Relaxed crystal structures

La3Ge (Cmcm), relaxed in r2SCAN:
{"group": "Cmcm", "cell": {"a": 4.308, "b": 12.606, "c": 9.656}, "sites": [["La", "8f", 0, 0.1457, 0.0521], ["La", "4c", 0, 0.4299, 0.25], ["Ge", "4c", 0, 0.7487, 0.25]]}

La2Ge (I4/mcm), relaxed in PBE:
{"group": "I4/mcm", "cell": {"a": 7.476, "c": 6.614}, "sites": [["La", "8h", 0.169, 0.669, 0], ["Ge", "4a", 0, 0, 0.25]]}

LaY2Ge (Cmcm), relaxed in r2SCAN:
{"group": "Cmcm", "cell": {"a": 4.181, "b": 12.383, "c": 9.345}, "sites": [["Y", "8f", 0, 0.1462, 0.0546], ["La", "4c", 0, 0.4335, 0.25], ["Ge", "4c", 0, 0.7389, 0.25]]}

La2RuGe (Amm2), relaxed in PBE:
{"group": "Amm2", "cell": {"a": 3.982, "b": 4.473, "c": 11.437}, "sites": [["La", "2a", 0, 0, 0.138], ["La", "2b", 0.5, 0, 0.8608], ["Ge", "2a", 0, 0, 0.4447], ["Ru", "2b", 0.5, 0, 0.5883]]}

La5LuGe2 (Amm2), relaxed in r2SCAN:
{"group": "Amm2", "cell": {"a": 9.665, "b": 4.195, "c": 12.814}, "sites": [["La", "4c", 0.1855, 0, 0.146], ["La", "4c", 0.3004, 0, 0.8605], ["Lu", "2a", 0, 0, 0.4212], ["La", "2b", 0.5, 0, 0.577], ["Ge", "2a", 0, 0, 0.7643], ["Ge", "2b", 0.5, 0, 0.2549]]}

LaRu3Ge2 (P6/mmm), relaxed in r2SCAN:
{"group": "P6/mmm", "cell": {"a": 5.673, "c": 3.777}, "sites": [["La", "1a", 0, 0, 0], ["Ge", "2c", "1/3", "2/3", 0], ["Ru", "3g", 0.5, 0, 0.5]]}
